Relaxed structures: R-3m MgCN2(11-20) on Cm B4C(010)

3 cells of MgCN2(11-20) on 2 of B4C(010), with [1-10-1] along [001]; the film is strained by +0.5% and −3.0% in the plane and +1.0% along its normal. The learned potential PET-MAD placed the film on the substrate, for up to three pairs of terminations. DFT then relaxed up to 6 Å on each side of the interface, with the rest of the substrate held and the rest of the film rigid, and the same atoms of each slab alone.

The interface (144 B, 72 C, 36 Mg and 72 N atoms), relaxed in r2SCAN+rVV10:
324
Lattice="5.0413 0 0 1.6612 15.3328 0 0 0 50.4" pbc="T T F"
B 3.004 4.873 6.888
B 4.409 5.702 6.881
B 3.835 12.539 6.888
B 5.24 13.369 6.881
B 4.408 4.168 7.415
B 3.011 6.408 7.424
B 5.239 11.834 7.415
B 3.842 14.075 7.424
B 3.299 1.477 7.942
B 4.13 9.144 7.942
B 2.896 3.764 8.191
C 2.059 5.303 8.221
B 5.504 5.272 8.201
B 4.559 6.823 8.176
B 3.727 11.43 8.191
B 6.334 12.939 8.201
C 2.889 12.969 8.221
B 5.389 14.489 8.176
C 4.308 0.559 8.303
C 2.274 2.388 8.294
C 5.139 8.226 8.303
C 3.104 10.055 8.294
B 4.465 4.009 9.137
B 2.971 6.585 9.134
B 5.295 11.676 9.137
B 3.802 14.252 9.134
B 5.083 1.019 9.551
B 1.533 1.908 9.559
B 2.96 4.847 9.64
B 4.476 5.761 9.624
B 5.913 8.686 9.551
B 2.364 9.574 9.559
B 3.791 12.513 9.64
B 5.307 13.427 9.624
B 1.523 0.198 10.101
B 5.078 2.723 10.108
B 2.353 7.865 10.101
B 5.909 10.389 10.108
B 5.037 0.007 10.998
B 2.542 1.413 11
C 4.181 1.499 11.006
B 1.571 2.926 10.994
C 2.255 4.381 11
B 1.175 5.317 11.044
C 5.142 6.261 10.993
B 5.868 7.674 10.998
B 3.372 9.08 11
C 5.012 9.165 11.006
B 2.401 10.593 10.994
C 3.086 12.048 11
B 2.005 12.984 11.044
C 5.973 13.927 10.993
B 1.53 0.189 11.906
B 5.071 2.734 11.898
B 2.361 7.855 11.906
B 5.902 10.4 11.898
B 5.08 1.016 12.434
B 1.536 1.923 12.42
B 2.975 4.849 12.357
B 4.472 5.756 12.371
B 5.91 8.682 12.434
B 2.366 9.589 12.42
B 3.805 12.516 12.357
B 5.302 13.422 12.371
B 4.466 4.022 12.885
B 2.966 6.567 12.893
B 5.296 11.688 12.885
B 3.796 14.233 12.893
C 4.348 0.557 13.793
B 3.259 1.486 13.793
C 2.196 2.435 13.793
B 2.936 3.832 13.793
C 2.08 5.339 13.793
B 5.468 5.252 13.793
B 4.504 6.772 13.793
C 5.179 8.223 13.793
B 4.09 9.153 13.793
C 3.026 10.101 13.793
B 3.766 11.498 13.793
B 6.299 12.918 13.793
C 2.91 13.005 13.793
B 5.335 14.438 13.793
B 4.466 4.022 14.702
B 2.966 6.567 14.693
B 5.296 11.688 14.702
B 3.796 14.233 14.693
B 5.08 1.016 15.153
B 1.536 1.923 15.166
B 2.975 4.849 15.23
B 4.472 5.756 15.216
B 5.91 8.682 15.153
B 2.366 9.589 15.166
B 3.805 12.516 15.23
B 5.302 13.422 15.216
B 1.53 0.189 15.68
B 5.071 2.734 15.689
B 2.361 7.855 15.68
B 5.902 10.4 15.689
B 2.533 1.418 16.589
C 4.185 1.506 16.589
B 1.568 2.938 16.589
C 2.243 4.39 16.589
B 1.154 5.319 16.589
C 5.131 6.268 16.589
B 0.83 7.665 16.589
B 3.363 9.085 16.589
C 5.016 9.172 16.589
B 2.399 10.605 16.589
C 3.073 12.056 16.589
B 1.984 12.986 16.589
C 5.962 13.935 16.589
B 1.661 15.331 16.589
B 1.53 0.189 17.498
B 5.071 2.734 17.489
B 2.361 7.855 17.498
B 5.902 10.4 17.489
B 2.975 4.849 17.948
B 3.805 12.516 17.948
B 5.08 1.016 18.025
B 1.536 1.923 18.012
B 4.472 5.756 17.962
B 5.91 8.682 18.025
B 2.366 9.589 18.012
B 5.302 13.422 17.962
B 4.466 4.022 18.476
B 2.966 6.567 18.485
B 5.296 11.688 18.476
B 3.796 14.233 18.485
C 4.346 0.556 19.379
B 3.258 1.489 19.352
C 2.206 2.452 19.363
B 2.937 3.85 19.383
C 2.078 5.345 19.377
B 5.471 5.257 19.384
B 4.501 6.767 19.387
C 5.175 8.22 19.38
B 4.09 9.155 19.371
C 3.025 10.101 19.387
B 3.761 11.511 19.412
B 6.3 12.911 19.395
C 2.906 13.002 19.397
B 5.332 14.424 19.393
B 4.463 4.042 20.28
B 2.965 6.557 20.276
B 5.295 11.691 20.301
B 3.802 14.202 20.279
B 5.09 1.016 20.721
B 1.566 1.96 20.722
B 5.891 8.654 20.745
B 2.964 4.861 20.835
B 4.483 5.754 20.825
B 2.38 9.582 20.757
B 5.311 13.407 20.845
B 3.806 12.506 20.918
B 1.559 0.202 21.214
B 5.081 2.761 21.274
B 2.346 7.84 21.285
B 5.91 10.381 21.292
B 2.557 1.456 22.115
C 4.184 1.49 22.125
C 6.004 13.899 22.146
B 1.671 15.222 22.109
B 1.65 3.002 22.196
C 2.276 4.433 22.184
C 5.102 6.211 22.204
B 5.823 7.583 22.195
B 3.364 9.068 22.169
C 5.005 9.121 22.164
B 2.452 10.607 22.196
C 3.061 12.035 22.241
B 1.187 5.343 22.358
B 1.968 12.94 22.432
B 1.475 0.357 22.911
B 5.195 2.587 22.98
B 2.31 7.885 23.025
B 5.964 10.281 22.994
B 5.02 0.991 23.506
B 1.519 1.845 23.535
B 5.889 8.662 23.609
B 2.36 9.503 23.61
Mg 3.73 5.312 23.757
N 4.228 0.474 24.682
N 5.096 8.534 24.911
N 5.272 4.482 24.959
C 4.09 9.189 25.007
N 3.03 9.845 24.992
Mg 2.717 11.985 24.977
C 6.498 14.817 25.121
C 1.407 4.322 25.2
Mg 3.033 2.012 25.422
N 2.6 4.073 25.38
N 2.156 13.925 25.492
N 1.276 11.384 26.637
C 5.202 11.879 26.664
N 4.08 12.373 26.677
Mg 1.528 9.277 26.827
N 1.734 1.219 26.878
C 0.607 1.715 26.902
N 4.536 2.196 26.931
Mg 4.208 4.377 26.871
C 2.876 6.835 26.934
N 1.751 7.294 26.873
N 4 6.377 26.993
Mg 3.596 14.421 26.971
Mg 5.446 6.8 28.403
C 4.044 9.384 28.45
N 2.884 9.771 28.417
Mg 2.635 11.849 28.428
N 5.088 14.852 28.411
Mg 3.178 1.699 28.547
C 1.772 4.217 28.521
N 0.628 4.626 28.468
N 5.196 9.006 28.476
C 6.221 14.41 28.485
N 2.918 3.799 28.568
N 2.316 13.976 28.556
N 1.846 1.224 30.146
C 0.693 1.63 30.143
N 4.586 2.03 30.135
Mg 4.331 4.249 30.119
C 2.935 6.782 30.132
N 1.777 7.17 30.105
Mg 1.539 9.305 30.107
N 1.29 11.481 30.107
C 5.177 11.872 30.095
N 4.021 12.268 30.075
Mg 3.756 14.412 30.148
N 4.092 6.397 30.16
Mg 3.231 1.642 31.762
N 2.997 3.849 31.764
C 1.829 4.204 31.761
N 0.66 4.554 31.761
Mg 5.465 6.753 31.762
N 5.231 8.96 31.764
C 4.063 9.315 31.761
N 2.894 9.665 31.761
Mg 2.658 11.864 31.762
N 2.424 14.071 31.764
C 6.298 14.426 31.761
N 5.128 14.776 31.761
N 1.88 1.294 33.401
C 0.712 1.648 33.399
N 4.584 1.999 33.398
Mg 4.348 4.198 33.399
N 4.114 6.405 33.401
C 2.946 6.759 33.399
N 1.777 7.11 33.398
Mg 1.541 9.309 33.399
N 1.307 11.516 33.401
C 5.181 11.87 33.399
N 4.011 12.221 33.398
Mg 3.775 14.42 33.399
Mg 3.231 1.642 35.036
N 2.997 3.849 35.039
C 1.829 4.204 35.036
N 0.66 4.554 35.035
Mg 5.465 6.753 35.036
N 5.231 8.96 35.039
C 4.063 9.315 35.036
N 2.894 9.665 35.035
Mg 2.658 11.864 35.036
N 2.424 14.071 35.039
C 6.298 14.426 35.036
N 5.128 14.776 35.035
N 1.88 1.294 36.676
C 0.712 1.648 36.673
N 4.584 1.999 36.672
Mg 4.348 4.198 36.674
N 4.114 6.405 36.676
C 2.946 6.759 36.673
N 1.777 7.11 36.672
Mg 1.541 9.309 36.674
N 1.307 11.516 36.676
C 5.181 11.87 36.673
N 4.011 12.221 36.672
Mg 3.775 14.42 36.674
Mg 3.231 1.642 38.311
N 2.997 3.849 38.313
C 1.829 4.204 38.31
N 0.66 4.554 38.31
Mg 5.465 6.753 38.311
N 5.231 8.96 38.313
C 4.063 9.315 38.31
N 2.894 9.665 38.31
Mg 2.658 11.864 38.311
N 2.424 14.071 38.313
C 6.298 14.426 38.31
N 5.128 14.776 38.31
Mg 4.354 4.199 39.913
Mg 1.547 9.309 39.913
Mg 3.781 14.421 39.913
N 1.862 1.239 39.966
C 0.713 1.644 39.957
N 4.603 2.049 39.959
N 4.096 6.35 39.966
C 2.947 6.755 39.957
N 1.796 7.16 39.959
N 1.289 11.461 39.966
C 5.181 11.866 39.957
N 4.03 12.271 39.959
C 1.834 4.197 41.548
N 0.709 4.652 41.541
C 4.068 9.308 41.548
N 2.943 9.763 41.541
C 6.302 14.419 41.548
N 5.177 14.874 41.541
N 2.958 3.743 41.55
N 5.193 8.854 41.55
N 2.385 13.965 41.55
Mg 3.239 1.641 41.714
Mg 5.473 6.752 41.714
Mg 2.666 11.863 41.714
Mg 4.361 4.195 43.005
Mg 1.553 9.306 43.005
Mg 3.788 14.417 43.005
N 1.788 1.039 43.291
C 0.724 1.638 43.312
N 4.698 2.235 43.28
N 4.023 6.15 43.291
C 2.958 6.749 43.312
N 1.891 7.346 43.28
N 6.257 11.261 43.291
C 5.192 11.86 43.312
N 4.125 12.457 43.28

The strained slab of R-3m MgCN2(11-20) alone (36 C, 36 Mg and 72 N atoms), relaxed in r2SCAN+rVV10:
144
Lattice="5.0413 0 0 1.6612 15.3328 0 0 0 32" pbc="T T F"
N 2.901 3.461 6.936
C 1.833 4.059 6.919
N 0.766 4.659 6.938
N 5.135 8.572 6.936
C 4.068 9.17 6.919
N 3 9.77 6.938
N 2.328 13.683 6.936
C 6.302 14.281 6.919
N 5.235 14.88 6.938
Mg 3.236 1.504 7.21
Mg 5.471 6.615 7.21
Mg 2.663 11.726 7.21
Mg 4.353 4.06 8.498
Mg 1.545 9.171 8.498
Mg 3.78 14.282 8.498
N 1.844 1.057 8.669
C 0.714 1.505 8.668
N 4.626 1.953 8.672
N 4.078 6.168 8.669
C 2.948 6.616 8.668
N 1.819 7.064 8.672
N 1.271 11.279 8.669
C 5.183 11.727 8.668
N 4.053 12.175 8.672
N 2.981 3.65 10.242
C 1.83 4.061 10.246
N 0.68 4.471 10.243
N 5.215 8.761 10.242
C 4.064 9.172 10.246
N 2.914 9.582 10.243
N 2.408 13.872 10.242
C 6.299 14.283 10.246
N 5.148 14.693 10.243
Mg 3.234 1.505 10.311
Mg 5.468 6.616 10.311
Mg 2.661 11.727 10.311
N 1.866 1.112 11.916
C 0.712 1.506 11.918
N 4.599 1.899 11.917
Mg 4.35 4.061 11.883
N 4.1 6.223 11.916
C 2.946 6.617 11.918
N 1.792 7.01 11.917
Mg 1.543 9.172 11.883
N 1.293 11.334 11.916
C 5.18 11.728 11.918
N 4.026 12.121 11.917
Mg 3.777 14.283 11.883
Mg 3.232 1.502 13.544
N 2.998 3.71 13.546
C 1.83 4.064 13.543
N 0.661 4.414 13.543
Mg 5.466 6.613 13.544
N 5.232 8.821 13.546
C 4.065 9.175 13.543
N 2.895 9.525 13.543
Mg 2.659 11.724 13.544
N 2.425 13.931 13.546
C 6.299 14.286 13.543
N 5.13 14.636 13.543
N 1.881 1.154 15.183
C 0.713 1.509 15.181
N 4.585 1.859 15.18
Mg 4.349 4.058 15.181
N 4.115 6.265 15.183
C 2.947 6.62 15.181
N 1.778 6.97 15.18
Mg 1.542 9.169 15.181
N 1.308 11.376 15.183
C 5.182 11.73 15.181
N 4.013 12.081 15.18
Mg 3.776 14.28 15.181
Mg 3.232 1.502 16.818
N 2.998 3.71 16.821
C 1.83 4.064 16.818
N 0.661 4.414 16.817
Mg 5.466 6.613 16.818
N 5.232 8.821 16.821
C 4.065 9.175 16.818
N 2.895 9.525 16.817
Mg 2.659 11.724 16.818
N 2.425 13.931 16.821
C 6.299 14.286 16.818
N 5.13 14.636 16.817
N 1.881 1.154 18.458
C 0.713 1.509 18.455
N 4.585 1.859 18.454
Mg 4.349 4.058 18.456
N 4.115 6.265 18.458
C 2.947 6.62 18.455
N 1.778 6.97 18.454
Mg 1.542 9.169 18.456
N 1.308 11.376 18.458
C 5.182 11.73 18.455
N 4.013 12.081 18.454
Mg 3.776 14.28 18.456
Mg 3.232 1.502 20.093
N 2.998 3.71 20.095
C 1.83 4.064 20.092
N 0.661 4.414 20.091
Mg 5.466 6.613 20.093
N 5.232 8.821 20.095
C 4.065 9.175 20.092
N 2.895 9.525 20.091
Mg 2.659 11.724 20.093
N 2.425 13.931 20.095
C 6.299 14.286 20.092
N 5.13 14.636 20.091
N 1.863 1.099 21.747
C 0.714 1.504 21.739
N 4.604 1.909 21.741
Mg 4.355 4.059 21.695
N 4.097 6.21 21.747
C 2.948 6.615 21.739
N 1.797 7.02 21.741
Mg 1.548 9.17 21.695
N 1.29 11.321 21.747
C 5.182 11.726 21.739
N 4.032 12.131 21.741
Mg 3.782 14.281 21.695
N 2.96 3.603 23.332
C 1.835 4.058 23.33
N 0.71 4.512 23.323
N 5.194 8.714 23.332
C 4.069 9.168 23.33
N 2.945 9.623 23.323
N 2.387 13.825 23.332
C 6.304 14.279 23.33
N 5.179 14.734 23.323
Mg 3.24 1.502 23.496
Mg 5.474 6.612 23.496
Mg 2.667 11.723 23.496
Mg 4.362 4.055 24.787
Mg 1.554 9.166 24.787
Mg 3.789 14.277 24.787
N 1.79 0.899 25.073
C 0.725 1.498 25.094
N 4.699 2.095 25.062
N 4.024 6.01 25.073
C 2.959 6.609 25.094
N 1.892 7.206 25.062
N 1.217 11.121 25.073
C 5.193 11.72 25.094
N 4.126 12.317 25.062
